Relaxed structures from a DFT study of Al on Si's site next to Al on Si's site in Si (Fd-3m)

They can include metastable forms and reference structures, such as a clean host or a free molecule. Learned potentials proposed many of the starting structures, and made any amorphous part.

A periodic cell (Al2Si254), relaxed in r2SCAN:
256
Lattice="-10.8885 10.8885 10.8885 10.8885 -10.8885 10.8885 10.8885 10.8885 -10.8885" pbc="T T T"
Si 9.527 9.529 -9.528
Si 10.894 8.174 -8.167
Si 9.536 6.817 -6.806
Si 6.805 14.966 -6.802
Si 8.155 8.167 -5.455
Si 5.446 5.45 -5.442
Si 8.166 13.607 -5.445
Si 5.446 16.304 -5.417
Si 4.088 4.089 -4.077
Si 9.53 4.084 -4.081
Si 6.803 6.809 -4.082
Si 12.246 6.804 -4.088
Si 9.508 9.529 -4.101
Si 6.792 12.248 -4.092
Si 4.08 14.953 -4.065
Si 10.861 8.163 -2.751
Si 5.446 2.723 -2.716
Si 16.334 2.727 -2.72
Si 2.72 5.447 -2.719
Si 8.162 5.443 -2.723
Si 13.603 5.439 -2.727
Si 5.441 8.168 -2.721
Si 2.72 10.886 -2.721
Si 8.147 10.887 -2.74
Si 5.442 13.599 -2.712
Si 2.722 16.315 -2.703
Si 4.081 1.362 -1.36
Si 14.973 1.362 -1.362
Si 6.804 4.084 -1.357
Si 12.246 4.078 -1.362
Si 4.082 6.806 -1.359
Si 9.522 6.802 -1.364
Si 14.948 6.808 -1.357
Si 6.802 9.527 -1.361
Si 12.206 9.527 -1.402
Si 4.081 12.242 -1.354
Si 9.497 12.253 -1.387
Si 6.8 14.972 -1.36
Si 9.536 1.36 -1.348
Si 1.361 14.962 -1.349
Si 10.894 -0.001 0.008
Si 16.331 0.001 0.001
Si 2.719 2.723 0
Si 8.156 2.71 0.002
Si 13.611 2.721 0
Si 5.441 5.445 0.002
Si 10.861 5.415 -0.003
Si 13.489 8.136 -0.03
Si 2.72 8.167 0.001
Si 8.163 8.164 -0.002
Si 0 10.887 0
Si 5.443 10.886 0.004
Si 10.846 10.888 -0.042
Si 2.722 13.604 0.008
Si 8.16 13.612 -0.002
Si 0.011 16.342 0.002
Si 4.082 -1.361 1.362
Si 9.527 -1.362 1.364
Si 14.97 -1.361 1.362
Si 1.36 1.361 1.36
Si 6.797 1.353 1.363
Si 12.252 1.361 1.364
Si 17.694 1.362 1.359
Si -1.36 4.081 1.36
Si 4.08 4.082 1.361
Si 9.508 4.065 1.363
Si 14.968 4.082 1.365
Si 1.359 6.804 1.359
Si 6.802 6.804 1.362
Si 12.206 6.764 1.362
Si -1.361 9.53 1.365
Si 4.082 9.527 1.362
Si 9.523 9.525 1.359
Si 1.36 12.246 1.364
Si 6.803 12.25 1.363
Si -1.344 14.99 1.363
Si 4.083 14.971 1.364
Si 1.367 17.7 1.363
Si 5.443 -2.722 2.724
Si 10.886 -2.723 2.725
Si 2.721 0 2.723
Si 8.165 -0.002 2.723
Si 13.609 0 2.723
Si 19.053 0.001 2.721
Si 0 2.721 2.723
Si 5.436 2.715 2.721
Si 10.887 2.72 2.723
Si 16.332 2.721 2.721
Si -2.718 5.439 2.729
Si 2.72 5.445 2.721
Si 8.147 5.426 2.721
Si 13.607 5.441 2.725
Si 10.846 8.124 2.723
Si 0 8.165 2.722
Si 5.443 8.17 2.72
Si -2.72 10.891 2.725
Si 2.721 10.888 2.723
Si 8.164 10.885 2.72
Si 0.001 13.611 2.723
Si 5.444 13.612 2.725
Si 2.723 16.333 2.723
Si -2.705 16.351 2.721
Si 4.084 -4.085 4.085
Si 9.528 -4.088 4.086
Si 14.969 -4.083 4.085
Si 1.363 -1.359 4.084
Si 6.806 -1.364 4.085
Si 12.249 -1.362 4.084
Si 17.686 -1.36 4.076
Si -1.362 1.36 4.082
Si 4.079 1.358 4.084
Si 9.527 1.359 4.083
Si 14.968 1.361 4.08
Si 1.361 4.083 4.082
Si 6.792 4.073 4.083
Si 12.246 4.081 4.086
Si -1.356 6.804 4.087
Si 4.081 6.812 4.076
Si 9.498 6.779 4.087
Si 14.971 6.764 4.126
Si 12.218 9.407 4.114
Si -4.043 9.527 4.126
Si 1.36 9.53 4.08
Si 6.804 9.529 4.085
Si 4.083 12.249 4.084
Si -1.36 12.252 4.086
Si -4.058 15 4.087
Si 1.362 14.971 4.083
Si 5.445 -5.443 5.449
Si 2.722 -2.723 5.444
Si 8.164 -2.725 5.449
Si 13.607 -2.723 5.446
Si -0.002 0 5.442
Si 5.444 -0.001 5.444
Si 10.888 0 5.444
Si 16.324 -0.001 5.438
Si 2.721 2.723 5.442
Si 8.166 2.721 5.441
Si 13.609 2.72 5.446
Si 0.003 5.443 5.444
Si 10.884 5.44 5.448
Si 5.442 5.454 5.433
Si 2.722 8.174 5.438
Si 8.16 8.163 5.446
Si 0.001 10.888 5.446
Si 5.444 10.891 5.446
Si 10.89 10.866 5.442
Si -2.719 13.614 5.448
Si 2.721 13.609 5.444
Si 0 16.332 5.441
Si 13.609 8.124 5.486
Si -2.694 8.163 5.471
Si -5.403 10.888 5.486
Si 6.798 -4.077 6.817
Si 12.246 -4.088 6.804
Si 4.079 -1.358 6.805
Si 9.529 -1.362 6.803
Si 14.968 -1.362 6.805
Si 1.357 1.363 6.803
Si 6.805 1.364 6.8
Si 12.25 1.359 6.806
Si -1.364 4.084 6.802
Si 4.081 4.101 6.787
Si 9.525 4.08 6.807
Si -4.081 6.802 6.81
Si 1.361 6.817 6.796
Si 6.8 6.806 6.807
Si 12.245 6.779 6.835
Si -6.804 9.525 6.809
Si -1.344 9.529 6.824
Si 4.083 9.529 6.805
Si 9.521 9.521 6.811
Si 1.362 12.248 6.806
Si -4.058 12.253 6.835
Si 6.809 12.252 6.804
Si 4.083 14.969 6.803
Si 5.446 2.749 8.138
Si 2.722 5.463 8.149
Si 8.163 -5.442 8.169
Si 5.43 -2.709 8.184
Si 10.883 -2.725 8.168
Si 2.719 0.002 8.164
Si 8.171 0.006 8.162
Si -0.004 2.725 8.163
Si 10.891 2.721 8.166
Si -2.722 5.443 8.17
Si 8.167 5.448 8.166
Si -5.443 8.164 8.17
Si 0.011 8.167 8.177
Si 5.442 8.168 8.168
Si 10.886 8.163 8.173
Si -8.164 10.885 8.168
Si -2.705 10.887 8.186
Si 2.723 10.889 8.168
Si 8.163 10.89 8.169
Si 0 13.607 8.166
Si 9.528 -9.525 9.523
Si 6.798 -6.794 9.535
Si 12.246 -6.807 9.523
Si 9.515 -4.077 9.534
Si 12.248 -1.364 9.527
Si 6.801 -1.339 9.531
Si 4.082 1.403 9.487
Si 9.532 1.364 9.527
Si 1.357 4.112 9.501
Si 6.807 4.087 9.525
Si -6.806 6.804 9.53
Si -1.363 6.809 9.529
Si 4.082 6.807 9.527
Si 9.526 6.806 9.532
Si -9.529 9.529 9.529
Si -4.083 9.527 9.53
Si 1.368 9.529 9.535
Si 6.803 9.527 9.529
Si 2.721 2.763 10.847
Si 10.886 -10.886 10.888
Si 8.164 -8.162 10.887
Si 5.43 -5.427 10.902
Si 10.883 -5.443 10.887
Si 8.148 -2.709 10.902
Si 5.473 0.12 10.859
Si 8.194 2.748 10.886
Si -5.447 5.445 10.891
Si -0.002 5.45 10.886
Si 5.445 5.447 10.887
Si -8.165 8.17 10.889
Si -2.724 8.168 10.891
Si 2.724 8.166 10.892
Si 8.165 8.168 10.89
Si -5.449 10.886 10.889
Al 4.231 -1.51 12.102
Si 1.33 1.391 12.13
Si -1.368 4.089 12.244
Si 4.084 4.086 12.248
Si -4.086 6.806 12.25
Si 6.801 -4.08 12.273
Si 6.845 1.403 12.25
Si 1.359 6.806 12.251
Si 6.805 6.808 12.25
Si 0.002 2.719 13.589
Si 5.485 2.763 13.611
Si -2.726 5.447 13.612
Si 2.724 5.445 13.608
Si 5.44 8.166 13.609
Si 5.473 -2.752 13.732
Al 2.573 0.148 13.759
Si -1.345 1.348 14.959
Si 4.202 1.391 15.003
Si -4.08 4.082 14.975
Si 1.373 4.066 14.959
Si -2.712 2.715 16.327
Si 2.744 2.719 16.33
Si 0.005 5.433 16.327
Si 1.373 1.348 17.677
Si -1.36 4.081 17.692
Si 0.005 2.715 19.044

A periodic cell (Al2Si254, charge -1, net moment 1 μB), relaxed in r2SCAN:
256
Lattice="-10.8885 10.8885 10.8885 10.8885 -10.8885 10.8885 10.8885 10.8885 -10.8885" pbc="T T T"
Si 9.527 9.529 -9.528
Si 10.894 8.173 -8.166
Si 9.534 6.815 -6.806
Si 8.157 8.168 -5.453
Si 5.445 5.446 -5.442
Si 10.889 5.444 -5.446
Si 8.165 13.608 -5.445
Si 5.442 16.312 -5.425
Si 4.08 4.096 -4.07
Si 9.528 4.083 -4.082
Si 6.803 6.807 -4.083
Si 12.247 6.803 -4.085
Si 9.511 9.527 -4.097
Si 6.794 12.248 -4.091
Si 4.082 14.957 -4.068
Si 5.445 2.724 -2.72
Si 10.889 2.72 -2.721
Si 16.334 2.725 -2.722
Si 8.164 5.444 -2.722
Si 13.611 5.431 -2.735
Si 2.722 5.453 -2.712
Si 5.442 8.168 -2.72
Si 10.868 8.168 -2.742
Si 2.72 10.887 -2.721
Si 8.151 10.889 -2.736
Si 5.442 13.601 -2.714
Si 2.721 16.318 -2.707
Si 4.081 1.361 -1.363
Si 9.535 1.36 -1.351
Si 14.972 1.363 -1.361
Si 6.803 4.083 -1.358
Si 12.247 4.081 -1.363
Si 4.081 6.811 -1.354
Si 9.525 6.803 -1.362
Si 14.946 6.799 -1.367
Si 6.804 9.527 -1.361
Si 12.219 9.521 -1.385
Si 4.082 12.243 -1.354
Si 9.506 12.248 -1.38
Si 1.361 14.964 -1.351
Si 6.802 14.971 -1.359
Si 10.894 0 0.007
Si 16.328 0.001 0.004
Si 2.72 2.723 -0.002
Si 8.157 2.713 0.002
Si 13.611 2.725 0
Si 5.443 5.446 0.002
Si 10.868 5.424 0.002
Si 13.531 8.129 -0.036
Si 2.72 8.17 0.004
Si 8.168 8.167 0.001
Si 5.445 10.886 0.004
Si 10.863 10.895 -0.029
Si 2.721 13.604 0.007
Si 0.008 16.341 0.002
Si 4.081 -1.36 1.361
Si 9.527 -1.362 1.363
Si 14.97 -1.361 1.363
Si 1.363 1.358 1.36
Si 6.798 1.354 1.362
Si 12.252 1.363 1.364
Si 17.693 1.363 1.36
Si -1.353 4.074 1.362
Si 4.08 4.083 1.361
Si 9.511 4.069 1.361
Si 14.969 4.087 1.363
Si 1.358 6.805 1.36
Si 6.804 6.805 1.361
Si 12.219 6.781 1.355
Si 4.082 9.528 1.363
Si 9.531 9.527 1.361
Si 1.358 12.246 1.364
Si 6.806 12.25 1.363
Si -1.348 14.986 1.361
Si 4.083 14.971 1.363
Si 1.367 17.7 1.362
Si 5.44 -2.719 2.724
Si 10.887 -2.724 2.724
Si 2.722 -0.001 2.723
Si 8.165 -0.002 2.724
Si 13.61 0 2.722
Si 19.053 0.001 2.721
Si 0.005 2.716 2.722
Si 5.436 2.716 2.722
Si 10.887 2.722 2.723
Si 16.332 2.725 2.721
Si -2.71 5.431 2.721
Si 2.72 5.445 2.721
Si 8.151 5.429 2.723
Si 13.609 5.449 2.723
Si 10.863 8.137 2.729
Si -0.004 8.166 2.721
Si 5.445 8.17 2.721
Si 2.721 10.888 2.722
Si 8.169 10.887 2.721
Si -0.001 13.611 2.723
Si 5.445 13.611 2.724
Si -2.709 16.347 2.723
Si 2.723 16.333 2.724
Si 4.083 -4.084 4.086
Si 9.526 -4.087 4.086
Si 14.969 -4.086 4.084
Si 1.363 -1.359 4.085
Si 6.805 -1.362 4.086
Si 12.252 -1.362 4.081
Si 17.686 -1.361 4.077
Si -1.361 1.36 4.083
Si 4.08 1.358 4.086
Si 9.528 1.361 4.082
Si 14.968 1.363 4.08
Si -4.082 4.081 4.086
Si 1.361 4.082 4.083
Si 6.794 4.075 4.082
Si 12.249 4.086 4.083
Si -1.36 6.803 4.086
Si 4.082 6.812 4.077
Si 9.506 6.786 4.082
Si 14.977 6.781 4.113
Si 12.211 9.449 4.121
Si -4.06 9.521 4.113
Si 1.358 9.529 4.08
Si 6.807 9.529 4.084
Si -1.365 12.249 4.083
Si 4.083 12.246 4.081
Si -4.065 14.992 4.082
Si 1.36 14.97 4.082
Si 5.446 -5.444 5.448
Si 2.722 -2.722 5.447
Si 8.165 -2.725 5.448
Si 13.608 -2.724 5.445
Si -0.001 0 5.445
Si 5.443 -0.001 5.447
Si 10.893 -0.001 5.439
Si 16.325 0 5.438
Si 2.721 2.722 5.445
Si 8.165 2.721 5.443
Si 13.609 2.722 5.445
Si 0.001 5.444 5.443
Si 10.885 5.443 5.447
Si 5.442 5.452 5.435
Si 2.721 8.173 5.439
Si 8.163 8.164 5.447
Si -0.001 10.889 5.445
Si 5.445 10.89 5.445
Si -2.722 13.612 5.447
Si 2.722 13.605 5.439
Si 13.603 8.137 5.469
Si -2.702 8.168 5.464
Si -5.416 10.895 5.469
Si 10.881 10.863 5.451
Si 9.527 -6.806 6.805
Si 6.798 -4.077 6.816
Si 12.246 -4.087 6.806
Si 4.081 -1.36 6.81
Si 9.535 -1.36 6.797
Si 14.969 -1.362 6.805
Si 1.36 1.36 6.808
Si 6.806 1.363 6.804
Si 12.25 1.361 6.804
Si -1.362 4.083 6.804
Si 4.082 4.098 6.791
Si 9.526 4.082 6.806
Si -4.082 6.803 6.807
Si 1.361 6.815 6.798
Si 6.802 6.807 6.806
Si 12.25 6.786 6.826
Si -1.348 9.527 6.821
Si 4.083 9.529 6.805
Si 9.513 9.529 6.819
Si -4.065 12.248 6.827
Si 1.36 12.248 6.804
Si 6.808 12.252 6.806
Si 4.081 14.963 6.797
Si 5.441 2.741 8.146
Si 8.164 -5.443 8.168
Si 5.436 -2.715 8.183
Si 10.884 -2.725 8.167
Si 2.72 0.001 8.172
Si 8.178 -0.002 8.154
Si -0.003 2.724 8.165
Si 10.889 2.721 8.167
Si -2.723 5.444 8.168
Si 8.165 5.446 8.167
Si 2.721 5.459 8.152
Si -5.446 8.167 8.165
Si 0.009 8.168 8.175
Si 5.442 8.167 8.168
Si 10.885 8.165 8.169
Si -2.708 10.889 8.181
Si 2.723 10.889 8.168
Si 8.156 10.888 8.176
Si 9.526 -9.525 9.525
Si 6.798 -6.795 9.534
Si 12.246 -6.805 9.525
Si 9.516 -4.077 9.534
Si 12.246 -1.362 9.527
Si 6.81 -1.336 9.522
Si 4.088 1.391 9.504
Si 9.528 1.363 9.526
Si 1.361 4.104 9.509
Si 6.806 4.085 9.526
Si -6.806 6.805 9.528
Si -1.362 6.807 9.529
Si 4.082 6.805 9.528
Si 9.527 6.807 9.53
Si -4.084 9.527 9.528
Si 1.367 9.528 9.534
Si 6.798 9.528 9.534
Si 10.887 -10.887 10.887
Si 8.165 -8.163 10.887
Si 5.436 -5.428 10.896
Si 10.884 -5.444 10.886
Si 8.149 -2.715 10.896
Si 10.885 -0.001 10.889
Si 5.48 0.078 10.852
Si -2.725 2.724 10.887
Si 2.715 2.746 10.859
Si 8.186 2.741 10.891
Si -5.447 5.446 10.89
Si -0.003 5.446 10.887
Si 5.442 5.442 10.89
Si -8.165 8.17 10.887
Si -2.725 8.168 10.89
Si 2.723 8.164 10.892
Si 8.164 8.167 10.89
Si -5.449 10.886 10.887
Al 4.163 -1.442 12.169
Si 1.323 1.398 12.172
Si 6.828 1.391 12.244
Si 4.083 4.078 12.249
Si 6.804 6.805 12.25
Si 6.81 -4.089 12.275
Si 9.522 -1.36 12.251
Si -1.375 4.096 12.252
Si -4.09 6.811 12.251
Si 1.36 6.803 12.251
Si 8.16 0.001 13.612
Si -0.008 2.729 13.586
Si 5.473 2.746 13.617
Si 2.722 5.44 13.61
Si -2.732 5.453 13.61
Si 5.44 8.164 13.609
Si 5.48 -2.759 13.689
Al 2.639 0.082 13.693
Si -1.346 1.354 14.965
Si 4.16 1.398 15.009
Si -4.081 4.083 14.975
Si 1.367 4.067 14.965
Si -2.713 2.716 16.327
Si 2.746 2.728 16.34
Si 0.005 5.434 16.327
Si 4.083 -1.362 17.689
Si 1.367 1.354 17.678
Si 0.005 2.716 19.045
Si 2.723 -0.001 19.051
Si 1.36 -1.36 20.414

A periodic cell (Al2Si254, charge -2), relaxed in r2SCAN:
256
Lattice="-10.8885 10.8885 10.8885 10.8885 -10.8885 10.8885 10.8885 10.8885 -10.8885" pbc="T T T"
Si 9.527 9.528 -9.528
Si 10.893 8.172 -8.166
Si 8.165 10.889 -8.167
Si 9.533 6.812 -6.807
Si 8.16 8.168 -5.451
Si 5.445 5.442 -5.442
Si 10.889 5.446 -5.444
Si 5.436 16.323 -5.434
Si 4.075 4.108 -4.059
Si 6.803 6.805 -4.084
Si 12.248 6.803 -4.081
Si 4.082 9.527 -4.083
Si 9.516 9.525 -4.092
Si 6.798 12.248 -4.089
Si 4.085 14.962 -4.072
Si 5.445 2.724 -2.724
Si 10.889 2.722 -2.721
Si 16.333 2.723 -2.723
Si 8.167 5.446 -2.72
Si 13.618 5.42 -2.746
Si 2.724 5.463 -2.703
Si 5.445 8.168 -2.72
Si 10.878 8.175 -2.732
Si 2.721 10.888 -2.721
Si 8.156 10.891 -2.732
Si 5.442 13.604 -2.716
Si 2.719 16.322 -2.712
Si 9.533 1.359 -1.354
Si 14.97 1.364 -1.36
Si 6.803 4.082 -1.361
Si 12.248 4.085 -1.363
Si 9.529 6.805 -1.361
Si 14.948 6.783 -1.383
Si 6.808 9.527 -1.36
Si 12.238 9.513 -1.364
Si 4.083 12.244 -1.355
Si 9.517 12.241 -1.37
Si 1.362 14.966 -1.354
Si 4.082 6.818 -1.348
Si 10.893 0.001 0.006
Si 16.325 0.002 0.008
Si 2.722 2.721 -0.003
Si 8.16 2.715 0.002
Si 13.611 2.728 0.001
Si 5.445 5.447 0.002
Si 10.878 5.435 0.008
Si 13.585 8.122 -0.044
Si 2.72 8.174 0.008
Si 8.174 8.17 0.004
Si 5.447 10.887 0.003
Si 2.721 13.605 0.006
Si 0.006 16.339 0.002
Si 12.238 6.802 1.347
Si 4.08 -1.359 1.36
Si 9.527 -1.362 1.362
Si 14.969 -1.362 1.364
Si 1.368 1.354 1.36
Si 6.799 1.356 1.361
Si 12.252 1.365 1.363
Si 17.692 1.364 1.362
Si -1.343 4.065 1.364
Si 4.082 4.083 1.36
Si 9.516 4.074 1.359
Si 14.971 4.092 1.362
Si 1.358 6.806 1.362
Si 6.808 6.806 1.361
Si 4.084 9.53 1.364
Si 9.541 9.529 1.363
Si 1.357 12.247 1.363
Si 6.81 12.249 1.362
Si -1.352 14.982 1.359
Si 4.083 14.971 1.362
Si 1.366 17.699 1.361
Si 5.436 -2.715 2.724
Si 2.724 -0.002 2.724
Si 8.165 -0.001 2.723
Si 13.612 0.001 2.72
Si 0.012 2.709 2.722
Si 5.438 2.717 2.723
Si 10.889 2.726 2.723
Si 16.332 2.728 2.721
Si -2.698 5.42 2.715
Si 2.721 5.445 2.722
Si 8.156 5.434 2.725
Si 13.612 5.459 2.721
Si -0.006 8.167 2.721
Si 5.447 8.169 2.721
Si 10.885 8.155 2.736
Si 2.72 10.886 2.72
Si 8.175 10.888 2.722
Si -0.004 13.61 2.723
Si 5.447 13.61 2.721
Si -2.712 16.342 2.725
Si 2.722 16.333 2.723
Si 4.082 -4.082 4.086
Si 9.525 -4.084 4.085
Si 1.363 -1.36 4.087
Si 6.804 -1.36 4.086
Si 12.256 -1.363 4.076
Si 17.688 -1.362 4.078
Si -1.359 1.359 4.085
Si 4.081 1.358 4.087
Si 9.529 1.362 4.082
Si 14.97 1.364 4.081
Si -4.081 4.085 4.085
Si 1.362 4.081 4.085
Si 6.798 4.077 4.082
Si 12.253 4.091 4.079
Si -1.364 6.803 4.085
Si 4.083 6.811 4.078
Si 9.517 6.796 4.075
Si -4.08 9.513 4.095
Si 1.357 9.529 4.081
Si 6.81 9.528 4.083
Si 12.204 9.502 4.128
Si -1.369 12.245 4.079
Si 4.084 12.242 4.076
Si -4.074 14.981 4.075
Si 1.359 14.969 4.082
Si 5.445 -5.446 5.445
Si 8.167 -2.723 5.445
Si 13.611 -2.725 5.444
Si 0 0.001 5.448
Si 10.901 -0.001 5.432
Si 16.327 0.001 5.439
Si -2.724 2.722 5.443
Si 2.721 2.722 5.448
Si 8.165 2.721 5.444
Si 13.609 2.725 5.444
Si -0.001 5.446 5.443
Si 10.888 5.447 5.445
Si 5.442 5.45 5.438
Si 2.721 8.172 5.439
Si 8.168 8.165 5.447
Si 13.596 8.155 5.448
Si -5.434 10.903 5.448
Si -0.004 10.889 5.444
Si 5.447 10.888 5.444
Si -2.725 13.611 5.445
Si 2.722 13.598 5.432
Si 2.723 -2.722 5.45
Si 5.443 -0.001 5.45
Si -2.713 8.175 5.454
Si 10.865 10.865 5.467
Si 9.527 -6.806 6.805
Si 6.8 -4.078 6.811
Si 12.248 -4.084 6.807
Si 4.082 -1.361 6.814
Si 9.546 -1.359 6.787
Si 1.365 1.357 6.813
Si 6.807 1.362 6.808
Si 12.251 1.362 6.803
Si -1.36 4.082 6.806
Si 4.085 4.094 6.796
Si 9.528 4.084 6.804
Si -4.084 6.805 6.803
Si 1.362 6.812 6.8
Si 6.805 6.807 6.804
Si 12.257 6.796 6.815
Si -1.352 9.525 6.816
Si 4.083 9.528 6.805
Si 9.502 9.535 6.83
Si -4.074 12.241 6.815
Si 1.359 12.248 6.803
Si 6.806 12.251 6.807
Si -1.362 14.97 6.804
Si 4.08 14.953 6.787
Si 8.19 -0.008 8.142
Si 8.165 -5.444 8.167
Si 5.443 -2.721 8.179
Si 10.887 -2.723 8.165
Si 2.723 -0.002 8.181
Si -0.001 2.722 8.169
Si 5.436 2.732 8.157
Si 10.888 2.721 8.168
Si -2.724 5.446 8.166
Si 8.164 5.443 8.168
Si 2.719 5.454 8.156
Si -5.449 8.17 8.159
Si 0.006 8.168 8.173
Si 5.442 8.165 8.169
Si 10.886 8.165 8.164
Si -2.712 10.891 8.176
Si 2.722 10.889 8.167
Si 8.147 10.886 8.185
Si 9.525 -9.526 9.527
Si 6.8 -6.8 9.532
Si 12.248 -6.804 9.527
Si 9.521 -4.078 9.532
Si 12.246 -1.36 9.528
Si 6.827 -1.337 9.505
Si 4.097 1.372 9.524
Si 9.525 1.362 9.525
Si -4.084 4.082 9.529
Si 1.369 4.093 9.518
Si 6.805 4.081 9.528
Si -6.805 6.806 9.524
Si -1.36 6.805 9.529
Si 4.083 6.802 9.528
Si 9.528 6.807 9.528
Si -4.084 9.527 9.524
Si 1.366 9.527 9.533
Si 6.792 9.528 9.54
Si -6.807 12.249 9.522
Si 5.488 0.025 10.844
Si 8.167 -8.166 10.888
Si 5.443 -5.432 10.89
Si 10.887 -5.446 10.888
Si 8.153 -2.721 10.89
Si -0.004 0.014 10.877
Si 10.882 -0.001 10.889
Si -2.72 2.724 10.887
Si 2.707 2.725 10.877
Si 8.175 2.732 10.897
Si -5.447 5.447 10.887
Si -0.003 5.442 10.887
Si 5.44 5.436 10.893
Si -8.166 8.169 10.885
Si -2.725 8.168 10.887
Si 2.723 8.163 10.892
Si 8.163 8.165 10.891
Si -5.448 10.887 10.885
Al 4.115 -1.393 12.218
Si 9.518 -1.361 12.25
Si 1.316 1.406 12.224
Si 6.808 1.372 12.236
Si 6.804 6.802 12.249
Si 6.827 -4.106 12.273
Si -1.386 4.108 12.257
Si 4.081 4.069 12.251
Si -4.096 6.818 12.25
Si 1.361 6.8 12.251
Si 5.488 -2.767 13.636
Al 2.689 0.032 13.643
Si 8.151 -0.002 13.609
Si -0.023 2.745 13.587
Si 5.455 2.725 13.625
Si 2.722 5.435 13.611
Si -2.741 5.463 13.608
Si 0 8.163 13.61
Si 5.441 8.163 13.61
Si 4.097 -4.087 14.983
Si -1.349 1.36 14.971
Si 4.108 1.406 15.016
Si -4.083 4.085 14.973
Si 1.362 4.071 14.971
Si 4.082 6.8 14.971
Si -2.717 2.717 16.328
Si 0.004 5.439 16.328
Si 2.745 2.745 16.356
Si 4.081 -1.359 17.679
Si 1.362 1.36 17.681
Si 2.722 0 19.046
Si 0.004 2.717 19.05
Si 1.361 -1.36 20.411
Si 0 -0.001 21.774
